Relaxed structures from a DFT study of the reaction O-H* + Mo(NMe2)4 → O-Mo(NMe2)3* + HNMe2 (first ligand exchange) on α-cristobalite SiO2(101) with 4.9 single silanols per nm²

They can include metastable forms and reference structures, such as a clean host or a free molecule. Learned potentials proposed many of the starting structures, and made any amorphous part.

A slab (C6H33MoN3O64Si32), relaxed in r2SCAN+rVV10 with the first 40 atoms held:
139
Lattice="12.8567 0 0 -2.0524 12.6918 0 0 0 27.5" pbc="T T F"
H 7.08 2.814 6
H 3.353 5.987 6
H -0.375 9.16 6
H 8.755 12.333 6
H 1.73 0.184 6.474
H 10.859 3.357 6.474
H 7.132 6.53 6.474
H 3.405 9.703 6.474
O 5.86 1.102 7.332
O 2.133 4.275 7.332
O 11.262 7.448 7.332
O 7.535 10.621 7.332
Si 6.589 2.542 7.355
Si 2.862 5.715 7.355
Si -0.866 8.888 7.355
Si 8.264 12.061 7.355
Si 2.254 0.295 7.843
O 9.267 0.518 7.773
Si 11.383 3.467 7.843
O 5.539 3.691 7.773
Si 7.656 6.64 7.843
O 1.812 6.864 7.773
Si 3.929 9.813 7.843
O 10.941 10.037 7.773
O 0 2.816 7.898
O 9.129 5.989 7.898
O 5.402 9.162 7.898
O 1.675 12.335 7.898
Si 5.232 0.017 8.345
O 2.383 1.84 8.29
Si 1.505 3.19 8.345
O 11.512 5.013 8.29
Si 10.634 6.363 8.345
O 7.785 8.186 8.29
Si 6.907 9.536 8.345
O 4.058 11.358 8.29
O 7.806 2.577 8.414
O 4.078 5.75 8.414
O 0.351 8.923 8.414
O 9.481 12.096 8.414
Si 9.1 1.72 8.847
O 10.409 2.67 8.866
Si 5.378 4.892 8.852
O 6.682 5.846 8.864
Si 1.652 8.069 8.853
O 2.957 9.018 8.863
Si 10.776 11.239 8.854
O -0.775 12.191 8.864
O 5.276 0.644 9.829
O 1.528 3.792 9.843
O 10.676 6.98 9.836
O 6.947 10.18 9.819
O 8.849 1.163 10.339
O 10.546 10.675 10.349
O 5.184 4.326 10.353
O 1.471 7.517 10.365
O 9.259 5.252 11.221
O 5.527 8.463 11.202
O 1.765 11.661 11.213
Si 4.622 0.371 11.279
O 0.102 2.131 11.32
Si 0.91 3.534 11.309
Si 10.015 6.683 11.271
Si 6.285 9.895 11.255
O 3.614 1.588 11.616
O 8.975 7.864 11.626
O 5.246 11.072 11.608
O -0.101 4.753 11.653
Si 9.385 1.3 11.856
Si 5.68 4.508 11.883
Si 1.96 7.738 11.893
Si 11.063 10.826 11.877
O 10.855 0.651 11.953
O -0.318 10.204 12.015
O 7.156 3.885 12.084
O 3.43 7.116 12.135
O 9.535 2.852 12.313
O 5.801 6.07 12.287
O 2.048 9.284 12.331
O -1.701 12.373 12.341
O 5.785 0.357 12.405
Si 12.361 1.051 12.38
O 2.076 3.551 12.425
Si 8.699 4.235 12.359
O 11.162 6.681 12.418
Si 4.986 7.459 12.359
O 7.453 9.898 12.373
Si 1.196 10.675 12.378
Si 8.754 9.018 12.742
O 8.365 0.516 12.828
Si 3.407 2.689 12.787
O 4.647 3.731 12.846
Si -0.323 5.903 12.765
O 0.924 6.924 12.846
O 10.04 9.992 12.824
Si 5.054 12.191 12.769
O 8.874 4.958 13.817
O 5.206 8.183 13.81
O 1.331 11.419 13.785
O 12.453 1.636 13.891
H 12.159 2.538 14.04
H 6.121 8.215 14.126
H 3.143 1.013 14.23
O 3.232 1.976 14.224
H 9.736 4.865 14.237
O -0.583 5.215 14.23
O 8.399 8.313 14.171
H 4.789 10.504 14.193
O 4.904 11.462 14.21
H 8.685 7.399 14.282
H 11.195 8.696 14.71
H 0.188 5.067 14.783
H 1.927 8.397 15.043
H -0.105 8.071 15.27
H 10.484 10.89 15.309
H 5.35 0.04 15.501
C -0.935 8.727 15.53
Mo 1.352 10.663 15.646
H 3.506 8.011 15.679
N -0.477 10.087 15.772
C 2.49 8.271 15.991
C -1.598 10.962 16.082
H -1.269 11.998 16.136
H 4.549 1.426 16.259
C 4.838 0.38 16.403
H 11.434 8.318 16.426
H 2.037 7.42 16.517
N 1.613 12.24 16.667
N 2.447 9.493 16.77
H 4.545 9.827 16.915
H 10.796 10.685 17.041
H 5.547 0.328 17.239
C 3.64 9.755 17.541
H 2.572 0.982 17.755
C 0.918 12.658 17.871
H 3.525 10.692 18.085
H 0.098 11.975 18.085
H 3.811 8.956 18.273
H 1.601 12.666 18.731

A slab (C6H33MoN3O64Si32), relaxed in r2SCAN+rVV10 with the first 40 atoms held:
139
Lattice="12.8567 0 0 -2.0524 12.6918 0 0 0 27.5" pbc="T T F"
H 7.08 2.814 6
H 3.353 5.987 6
H -0.375 9.16 6
H 8.755 12.333 6
H 1.73 0.184 6.474
H 10.859 3.357 6.474
H 7.132 6.53 6.474
H 3.405 9.703 6.474
O 5.86 1.102 7.332
O 2.133 4.275 7.332
O 11.262 7.448 7.332
O 7.535 10.621 7.332
Si 6.589 2.542 7.355
Si 2.862 5.715 7.355
Si -0.866 8.888 7.355
Si 8.264 12.061 7.355
Si 2.254 0.294 7.843
O 9.266 0.518 7.774
Si 11.383 3.467 7.843
O 5.539 3.691 7.774
Si 7.656 6.64 7.843
O 1.812 6.864 7.774
Si 3.929 9.813 7.843
O 10.942 10.037 7.774
O 0 2.816 7.898
O 9.129 5.989 7.898
O 5.402 9.162 7.898
O 1.675 12.335 7.898
Si 5.232 0.017 8.345
O 2.383 1.84 8.29
Si 1.505 3.19 8.345
O 11.512 5.013 8.29
Si 10.634 6.363 8.345
O 7.785 8.186 8.29
Si 6.907 9.536 8.345
O 4.058 11.358 8.29
O 7.806 2.577 8.414
O 4.078 5.75 8.414
O 0.351 8.923 8.414
O 9.48 12.096 8.414
Si 10.776 11.239 8.849
Si 9.109 1.72 8.853
O 10.408 2.678 8.864
Si 5.376 4.891 8.859
O 6.681 5.845 8.864
Si 1.649 8.064 8.854
O 2.954 9.017 8.864
O -0.774 12.189 8.865
O 5.234 0.643 9.84
O 1.523 3.858 9.805
O 10.668 7.003 9.824
O 6.951 10.162 9.827
O 10.538 10.67 10.341
O 8.945 1.154 10.358
O 5.183 4.335 10.368
O 1.446 7.49 10.352
O 0.134 2.132 11.21
Si 0.873 3.576 11.246
O 9.201 5.329 11.217
O 5.483 8.488 11.23
O 1.76 11.653 11.247
Si 4.6 0.377 11.306
Si 9.991 6.742 11.257
Si 6.271 9.906 11.26
O -0.183 4.748 11.599
O 8.969 7.945 11.593
O 5.259 11.119 11.574
O 3.59 1.576 11.702
Si 9.418 1.366 11.894
Si 5.652 4.523 11.91
Si 1.914 7.686 11.89
Si 11.054 10.848 11.864
O -0.342 10.194 12.024
O 7.133 3.929 12.142
O 3.393 7.081 12.119
O 10.898 0.781 12.16
O 9.512 2.932 12.284
O 2.054 3.635 12.337
O 5.761 6.087 12.315
O 2.022 9.239 12.303
O -1.668 12.404 12.278
O 5.782 0.371 12.414
Si 12.458 1.122 12.371
Si 8.679 4.308 12.369
O 11.141 6.749 12.396
Si 4.931 7.47 12.372
O 7.421 9.915 12.399
Si 1.184 10.623 12.366
Si -0.397 5.876 12.742
Si 8.747 9.059 12.746
Si 5.074 12.226 12.747
O 8.367 0.569 12.825
Si 3.328 2.744 12.798
O 0.874 6.871 12.831
O 10.012 10.065 12.833
O 4.627 3.717 12.868
O -0.126 1.842 13.811
O 8.906 5.026 13.821
O 5.115 8.202 13.825
O 1.334 11.331 13.788
H 0.813 1.896 14.066
H 4.861 10.503 14.123
O 2.832 2.172 14.222
H 9.813 4.982 14.156
O -0.738 5.151 14.163
H 8.701 7.393 14.236
H 6.015 8.197 14.178
O 8.447 8.322 14.169
O 4.944 11.464 14.176
H -0.405 4.253 14.281
H 3.219 1.463 14.807
H 10.384 11.512 15.039
H 11.228 9.244 15.076
H 5.583 0.018 15.581
Mo 1.155 11.407 15.703
H 0.518 0.119 15.799
H 5.35 1.745 15.84
C -1.836 11.769 15.894
H -0.161 8.862 16.003
C -1.047 9.498 15.969
N -0.664 10.911 15.956
H 3.788 10.147 16.06
N 3.645 0.546 16.249
C 5.097 0.752 16.233
H 11.188 9.273 16.845
H 10.415 11.658 16.804
H 3.156 2.443 17.03
H 3.336 8.691 16.958
C 3.314 9.789 16.973
N 1.95 10.28 17.054
H 5.529 0.658 17.237
H 1.918 1.192 17.243
C 2.991 1.38 17.247
H 3.914 10.124 17.831
H 3.381 1.176 18.253
C 1.325 9.909 18.316
H 1.301 8.816 18.43
H 0.305 10.286 18.363
H 1.885 10.314 19.169

A slab (C8H40MoN4O64Si32), relaxed in r2SCAN+rVV10 with the first 40 atoms held:
149
Lattice="12.8567 0 0 -2.0524 12.6918 0 0 0 27.5" pbc="T T F"
H 7.08 2.814 6
H 3.353 5.987 6
H -0.375 9.16 6
H 8.755 12.333 6
H 1.73 0.184 6.474
H 10.859 3.357 6.474
H 7.132 6.53 6.474
H 3.405 9.703 6.474
O 5.86 1.102 7.332
O 2.133 4.275 7.332
O 11.262 7.448 7.332
O 7.535 10.621 7.332
Si 6.589 2.542 7.355
Si 2.862 5.715 7.355
Si -0.866 8.888 7.355
Si 8.264 12.061 7.355
Si 2.254 0.295 7.843
O 9.267 0.518 7.773
Si 11.383 3.467 7.843
O 5.539 3.691 7.773
Si 7.656 6.64 7.843
O 1.812 6.864 7.773
Si 3.929 9.813 7.843
O 10.941 10.037 7.773
O 0 2.816 7.898
O 9.129 5.989 7.898
O 5.402 9.162 7.898
O 1.675 12.335 7.898
Si 5.232 0.017 8.345
O 2.383 1.84 8.29
Si 1.505 3.19 8.345
O 11.512 5.013 8.29
Si 10.634 6.363 8.345
O 7.785 8.186 8.29
Si 6.907 9.536 8.345
O 4.058 11.358 8.29
O 7.806 2.577 8.414
O 4.078 5.75 8.414
O 0.351 8.923 8.414
O 9.481 12.096 8.414
Si 9.108 1.721 8.851
O 10.408 2.678 8.862
Si 5.379 4.893 8.855
O 6.681 5.848 8.863
Si 1.649 8.066 8.855
O 2.953 9.02 8.864
Si 10.775 11.237 8.851
O -0.774 12.188 8.865
O 5.241 0.62 9.844
O 1.525 3.824 9.827
O 10.667 7.015 9.817
O 6.942 10.173 9.821
O 10.535 10.663 10.341
O 8.934 1.158 10.354
O 5.192 4.336 10.361
O 1.449 7.509 10.36
O 9.195 5.343 11.198
Si 9.98 6.76 11.247
O 5.446 8.531 11.225
Si 4.594 0.401 11.305
O 0.101 2.135 11.251
Si 0.86 3.566 11.27
Si 6.252 9.939 11.254
O 1.703 11.704 11.315
O 3.609 1.64 11.629
O -0.175 4.761 11.603
O 8.956 7.96 11.577
O 5.248 11.164 11.555
Si 9.4 1.378 11.89
Si 5.663 4.559 11.897
Si 1.909 7.696 11.902
Si 11.026 10.839 11.873
O -0.364 10.19 12.043
O 7.135 3.952 12.15
O 3.389 7.102 12.134
O 10.867 0.766 12.157
O 9.513 2.947 12.265
O 5.773 6.126 12.275
O 2.004 9.254 12.331
O -1.687 12.397 12.276
O 5.754 0.392 12.429
Si 12.423 1.103 12.392
O 2.021 3.607 12.396
Si 8.685 4.328 12.361
O 11.135 6.766 12.379
Si 4.93 7.5 12.371
O 7.401 9.934 12.391
Si 1.151 10.625 12.388
Si -0.41 5.891 12.741
Si 8.716 9.062 12.744
O 8.333 0.607 12.82
Si 3.353 2.767 12.765
O 4.613 3.779 12.849
O 0.867 6.882 12.835
O 9.987 10.059 12.839
Si 5.054 12.246 12.752
O 8.925 5.061 13.801
O 5.124 8.213 13.827
O 1.301 11.346 13.84
O -0.19 1.784 13.854
O 8.378 8.3 14.142
H 0.718 1.743 14.186
O 2.997 2.071 14.193
H 9.823 4.994 14.157
O -0.778 5.178 14.16
H 8.671 7.384 14.226
H 6.023 8.208 14.183
H 4.848 10.52 14.16
O 4.938 11.48 14.167
H -0.395 4.312 14.336
H 3.526 1.314 14.464
H 1.38 10.799 14.624
H 8.291 2.452 14.729
H 5.866 1.997 14.867
H 7.212 12.277 15.003
H 7.749 10.635 15.416
H 8.851 12.004 15.628
C 7.798 11.694 15.71
C 8.354 2.346 15.82
H 3.292 11.667 15.851
C 5.994 1.969 15.961
H 9.338 1.937 16.064
H 8.275 3.356 16.248
N 7.308 1.46 16.305
H 5.831 2.995 16.325
H 5.222 1.326 16.389
H 3.459 9.977 16.37
C 3.243 11.004 16.713
H 2.214 11 17.108
N 7.315 11.909 17.065
Mo 7.682 0.042 17.569
N 4.169 11.451 17.735
H 8.128 10.095 17.816
C 8.119 11.174 18.028
H 9.164 11.516 18.009
H 4.321 9.539 18.658
C 4.098 10.586 18.906
H 7.732 11.324 19.038
H 9.919 1.202 19.161
N 7.861 0.844 19.328
H 3.092 10.608 19.351
H 4.809 10.919 19.665
H 5.809 0.755 19.752
C 9.077 1.485 19.795
H 8.992 2.582 19.79
C 6.712 1.242 20.124
H 6.553 2.331 20.104
H 9.308 1.183 20.826
H 6.847 0.953 21.176

A slab (C8H40MoN4O64Si32), relaxed in r2SCAN+rVV10 with the first 40 atoms held:
149
Lattice="12.8567 0 0 -2.0524 12.6918 0 0 0 27.5" pbc="T T F"
H 7.08 2.814 6
H 3.353 5.987 6
H -0.375 9.16 6
H 8.755 12.333 6
H 1.73 0.184 6.474
H 10.859 3.357 6.474
H 7.132 6.53 6.474
H 3.405 9.703 6.474
O 5.86 1.102 7.332
O 2.133 4.275 7.332
O 11.262 7.448 7.332
O 7.535 10.621 7.332
Si 6.589 2.542 7.355
Si 2.862 5.715 7.355
Si -0.866 8.888 7.355
Si 8.264 12.061 7.355
Si 2.254 0.295 7.843
O 9.267 0.518 7.773
Si 11.383 3.467 7.843
O 5.539 3.691 7.773
Si 7.656 6.64 7.843
O 1.812 6.864 7.773
Si 3.929 9.813 7.843
O 10.941 10.037 7.773
O 0 2.816 7.898
O 9.129 5.989 7.898
O 5.402 9.162 7.898
O 1.675 12.335 7.898
Si 5.232 0.017 8.345
O 2.383 1.84 8.29
Si 1.505 3.19 8.345
O 11.512 5.013 8.29
Si 10.634 6.363 8.345
O 7.785 8.186 8.29
Si 6.907 9.536 8.345
O 4.058 11.358 8.29
O 7.806 2.577 8.414
O 4.078 5.75 8.414
O 0.351 8.923 8.414
O 9.481 12.096 8.414
Si 9.105 1.72 8.847
Si 10.775 11.237 8.849
O 10.405 2.678 8.865
Si 5.376 4.891 8.858
O 6.681 5.844 8.866
Si 1.65 8.073 8.866
O 2.964 9.01 8.86
O -0.778 12.191 8.864
O 5.316 0.651 9.819
O 1.526 3.811 9.836
O 10.65 6.985 9.833
O 6.932 10.165 9.828
O 8.919 1.135 10.342
O 10.515 10.655 10.331
O 5.17 4.337 10.367
O 1.449 7.591 10.4
O 1.777 11.614 11.106
Si 4.586 0.341 11.224
O 0.008 2.175 11.239
O 9.16 5.325 11.238
O 5.507 8.451 11.233
Si 0.857 3.557 11.278
Si 9.964 6.735 11.263
Si 6.255 9.892 11.257
O 3.566 1.569 11.488
O -0.113 4.804 11.622
O 8.95 7.946 11.598
O 5.203 11.07 11.592
Si 11.046 10.854 11.848
Si 9.362 1.336 11.882
Si 5.584 4.499 11.924
Si 1.871 7.828 11.954
O -0.342 10.242 11.995
O 10.831 0.752 12.18
O 7.078 3.941 12.185
O 3.344 7.2 12.199
O -1.71 12.423 12.224
O 9.435 2.902 12.278
O 5.728 0.373 12.389
Si 12.388 1.111 12.373
O 2.001 3.486 12.419
Si 8.633 4.297 12.381
O 5.644 6.054 12.367
O 11.107 6.732 12.407
Si 4.905 7.487 12.398
O 1.977 9.358 12.443
O 7.407 9.936 12.396
Si 1.152 10.785 12.395
Si 3.321 2.585 12.722
Si 8.738 9.079 12.736
Si 4.996 12.209 12.727
O 8.314 0.516 12.802
O 4.563 3.635 12.84
Si -0.391 5.923 12.758
O 10.006 10.071 12.826
O 0.828 6.974 12.864
O 1.246 11.705 13.667
O -0.203 1.767 13.846
O 8.888 4.978 13.847
O 5.178 8.245 13.832
H 3.135 0.704 13.908
H 0.714 1.695 14.149
O 3.055 1.697 14.054
H 9.811 4.973 14.141
H 6.108 8.242 14.108
H 4.857 10.432 14.053
O 4.809 11.397 14.15
O -0.723 5.181 14.176
O 8.393 8.35 14.16
H 6.363 2.562 14.327
H -0.356 4.299 14.297
H 8.731 7.456 14.279
H 8.964 2.178 14.771
H 2.267 11.512 14.909
H 6.874 10.974 15.322
C 6.311 2.193 15.356
H 3.526 9.499 15.446
H 5.299 1.765 15.461
N 7.315 1.176 15.597
H 1.77 9.397 15.64
C 8.672 1.66 15.69
H 9.357 0.824 15.839
N 2.559 11.338 15.912
H 6.399 3.042 16.047
H 6.566 9.358 16.004
C 2.68 9.867 16.024
C 6.727 10.416 16.244
H 3.218 0.128 16.447
H 0.504 11.187 16.373
Mo 4.441 12.362 16.439
H 8.787 2.369 16.522
C 1.374 11.776 16.676
H 7.651 10.468 16.833
N 5.616 10.964 17.011
H 2.815 9.582 17.069
H 1.55 11.661 17.746
H 4.332 1.365 17.757
H 5.227 9.148 18.012
N 6.168 0.43 18.206
C 5.433 10.201 18.243
C 5.066 1.313 18.559
H 5.42 2.333 18.759
H 4.602 10.603 18.822
H 6.339 10.227 18.861
H 6.029 12.647 18.957
C 7.212 0.555 19.219
H 7.537 1.599 19.326
H 4.554 0.966 19.468
H 6.846 0.231 20.204

A slab (C8H40MoN4O64Si32), relaxed in r2SCAN+rVV10 with the first 40 atoms held:
149
Lattice="12.8567 0 0 -2.0524 12.6918 0 0 0 27.5" pbc="T T F"
H 7.08 2.814 6
H 3.353 5.987 6
H -0.375 9.16 6
H 8.755 12.333 6
H 1.73 0.184 6.474
H 10.859 3.357 6.474
H 7.132 6.53 6.474
H 3.405 9.703 6.474
O 5.86 1.102 7.332
O 2.133 4.275 7.332
O 11.262 7.448 7.332
O 7.535 10.621 7.332
Si 6.589 2.542 7.355
Si 2.862 5.715 7.355
Si -0.866 8.888 7.355
Si 8.264 12.061 7.355
Si 2.254 0.295 7.843
O 9.267 0.518 7.773
Si 11.383 3.467 7.843
O 5.539 3.691 7.773
Si 7.656 6.64 7.843
O 1.812 6.864 7.773
Si 3.929 9.813 7.843
O 10.941 10.037 7.773
O 0 2.816 7.898
O 9.129 5.989 7.898
O 5.402 9.162 7.898
O 1.675 12.335 7.898
Si 5.232 0.017 8.345
O 2.383 1.84 8.29
Si 1.505 3.19 8.345
O 11.512 5.013 8.29
Si 10.634 6.363 8.345
O 7.785 8.186 8.29
Si 6.907 9.536 8.345
O 4.058 11.358 8.29
O 7.806 2.577 8.414
O 4.078 5.75 8.414
O 0.351 8.923 8.414
O 9.481 12.096 8.414
Si 9.107 1.719 8.852
O 10.406 2.677 8.863
Si 5.378 4.892 8.851
O 6.679 5.849 8.863
Si 1.65 8.063 8.852
O 2.951 9.021 8.863
Si 10.781 11.238 8.854
O -0.775 12.195 8.863
O 5.219 0.667 9.821
O 1.525 3.848 9.815
O 10.648 7.011 9.822
O 6.922 10.175 9.826
O 5.198 4.305 10.345
O 1.46 7.471 10.343
O 8.933 1.14 10.352
O 10.601 10.666 10.356
O 0.047 2.206 11.223
Si 0.833 3.622 11.247
Si 4.556 0.461 11.275
O 9.154 5.396 11.25
Si 9.964 6.799 11.263
O 5.423 8.577 11.272
Si 6.236 9.977 11.269
O 1.718 11.738 11.294
O 3.555 1.683 11.617
O -0.186 4.834 11.565
O 8.968 8.027 11.587
O 5.25 11.217 11.575
Si 9.395 1.386 11.886
Si 5.661 4.558 11.877
Si 1.924 7.706 11.878
Si 11.064 10.9 11.893
O 3.391 7.093 12.148
O 10.864 0.791 12.179
O 9.506 2.962 12.215
O 7.122 3.941 12.169
O 5.788 6.133 12.195
O 2.043 9.278 12.208
O -0.331 10.286 12.175
O -1.673 12.473 12.237
O 5.742 0.504 12.374
Si 12.42 1.163 12.373
O 1.984 3.654 12.382
Si 8.669 4.332 12.38
O 11.12 6.807 12.396
Si 4.935 7.491 12.38
O 7.394 9.992 12.403
Si 1.223 10.655 12.404
Si -0.411 5.94 12.731
Si 8.726 9.138 12.744
Si 5.002 12.326 12.732
O 8.337 0.618 12.842
Si 3.318 2.82 12.751
O 4.593 3.81 12.835
O 0.859 6.936 12.828
O 9.989 10.144 12.84
O -0.163 1.853 13.825
O 8.92 4.986 13.852
O 5.159 8.103 13.869
O 1.471 11.256 13.891
O -0.759 5.192 14.138
O 4.602 11.614 14.135
H 0.745 1.791 14.156
O 2.947 2.161 14.192
H 9.831 4.944 14.174
H 6.073 8.127 14.183
O 8.384 8.408 14.16
H 2.392 11.282 14.187
H -0.362 4.328 14.294
H 8.796 7.556 14.337
H 5.159 10.924 14.51
H 3.592 1.588 14.62
H 10.03 2.193 14.708
H 7.039 1.649 14.94
H 8.94 12.553 15.037
H 5.416 0.998 15.203
C 6.18 1.685 15.611
H 5.767 2.705 15.585
H 6.77 10.739 15.625
C 9.82 2.215 15.785
H 8.92 2.81 15.947
C 10.829 0.058 16.106
H 5.337 9.734 16.053
N 9.637 0.87 16.304
H 10.67 2.726 16.264
C 6.249 10.224 16.437
H 11.732 0.558 16.484
H 8.67 11.793 16.619
H 6.911 9.413 16.773
N 6.566 1.319 16.956
Mo 8.194 0.394 17.498
N 5.964 11.147 17.518
H 4.595 0.791 17.561
C 5.438 1.43 17.868
H 5.065 2.464 17.91
H 4.348 10.005 18.301
C 5.297 10.462 18.616
H 5.736 1.139 18.878
H 5.929 9.658 19.02
H 7.779 2.859 19.108
N 8.658 0.965 19.294
H 5.09 11.166 19.424
H 7.688 11.919 19.74
C 8.463 2.324 19.769
H 9.409 2.884 19.816
C 9.596 0.236 20.13
H 10.576 0.733 20.181
H 8.034 2.327 20.781
H 9.219 0.154 21.159

A slab (C8H40MoN4O64Si32), relaxed in r2SCAN+rVV10 with the first 40 atoms held:
149
Lattice="12.8567 0 0 -2.0524 12.6918 0 0 0 27.5" pbc="T T F"
H 7.08 2.814 6
H 3.353 5.987 6
H -0.375 9.16 6
H 8.755 12.333 6
H 1.73 0.184 6.474
H 10.859 3.357 6.474
H 7.132 6.53 6.474
H 3.405 9.703 6.474
O 5.86 1.102 7.332
O 2.133 4.275 7.332
O 11.262 7.448 7.332
O 7.535 10.621 7.332
Si 6.589 2.542 7.355
Si 2.862 5.715 7.355
Si -0.866 8.888 7.355
Si 8.264 12.061 7.355
Si 2.254 0.294 7.843
O 9.266 0.518 7.774
Si 11.383 3.467 7.843
O 5.539 3.691 7.774
Si 7.656 6.64 7.843
O 1.812 6.864 7.774
Si 3.929 9.813 7.843
O 10.942 10.037 7.774
O 0 2.816 7.898
O 9.129 5.989 7.898
O 5.402 9.162 7.898
O 1.675 12.335 7.898
Si 5.232 0.017 8.345
O 2.383 1.84 8.29
Si 1.505 3.19 8.345
O 11.512 5.013 8.29
Si 10.634 6.363 8.345
O 7.785 8.186 8.29
Si 6.907 9.536 8.345
O 4.058 11.358 8.29
O 7.806 2.577 8.414
O 4.078 5.75 8.414
O 0.351 8.923 8.414
O 9.48 12.096 8.414
Si 10.775 11.238 8.845
Si 9.107 1.72 8.852
O 10.408 2.677 8.863
Si 5.377 4.891 8.855
O 6.68 5.846 8.864
Si 1.65 8.067 8.858
O 2.955 9.018 8.864
O -0.775 12.188 8.867
O 5.271 0.63 9.836
O 1.53 3.831 9.825
O 10.669 7.006 9.822
O 6.92 10.175 9.826
O 10.523 10.655 10.328
O 8.936 1.155 10.355
O 5.185 4.315 10.354
O 1.452 7.523 10.369
O 0.103 2.139 11.235
O 9.199 5.335 11.212
O 5.477 8.506 11.243
Si 4.615 0.373 11.286
Si 0.874 3.564 11.268
Si 9.989 6.748 11.255
Si 6.259 9.928 11.274
O 1.768 11.656 11.264
O 3.597 1.592 11.595
O -0.155 4.759 11.619
O 8.969 7.949 11.592
O 5.248 11.133 11.63
Si 11.045 10.837 11.844
Si 9.409 1.373 11.889
Si 5.655 4.517 11.892
Si 1.915 7.714 11.912
O -0.346 10.19 11.995
O 10.879 0.76 12.148
O 7.136 3.924 12.133
O 3.39 7.105 12.138
O -1.671 12.397 12.244
O 9.527 2.94 12.266
O 5.756 6.083 12.272
O 5.762 0.39 12.424
Si 12.435 1.1 12.371
O 2.037 3.579 12.392
Si 8.681 4.309 12.362
O 11.144 6.754 12.39
Si 4.939 7.471 12.375
O 2.007 9.262 12.363
O 7.429 9.931 12.391
Si 1.162 10.648 12.385
Si 3.356 2.705 12.745
Si 8.744 9.065 12.746
O 8.35 0.608 12.831
O 4.618 3.714 12.842
Si -0.392 5.892 12.752
O 0.875 6.89 12.845
O 10.016 10.063 12.83
Si 5.062 12.26 12.789
O -0.163 1.767 13.838
O 8.903 5.024 13.815
O 5.14 8.153 13.84
O 1.262 11.412 13.798
H 0.759 1.755 14.135
H 3.322 1.046 14.239
O 3.003 1.956 14.15
H 9.806 4.977 14.159
O -0.745 5.182 14.177
H 8.688 7.402 14.24
H 6.05 8.243 14.152
O 8.431 8.329 14.165
H -0.38 4.303 14.332
H 4.592 10.698 14.311
O 4.969 11.581 14.254
H -0.898 9.193 14.412
H 0.814 11.014 14.64
H -1.511 11.623 14.809
H 2.748 9.422 15.297
C -0.546 9.169 15.45
H 0.263 8.439 15.52
H 2.493 12.412 15.69
C -1.147 11.478 15.833
H 3.291 7.862 15.922
N -0.065 10.489 15.875
H -1.386 8.827 16.069
C 3.24 8.935 16.145
H 4.276 9.299 16.207
H -0.78 12.441 16.199
H 10.854 11.17 16.446
H 4.453 1.27 16.548
C 4.762 0.22 16.638
H 5.85 0.2 16.778
N 2.504 9.189 17.372
Mo 1.136 10.548 17.47
N 2.01 12.253 17.732
H 3.256 7.53 18.436
C 3.183 8.623 18.526
H 4.206 9.011 18.631
H 0.203 8.052 18.767
C 4.48 0.077 19.024
N -0.012 10.13 18.953
H 4.207 1.136 19.127
H 5.569 0.007 19.159
H 11.417 8.578 19.194
C -0.371 8.775 19.348
H -0.547 12.125 19.311
H 2.63 8.853 19.438
H 10.982 10.965 19.536
C -0.796 11.125 19.669
H 1.942 12.214 19.828
H -0.159 8.61 20.414
H -0.59 11.084 20.747
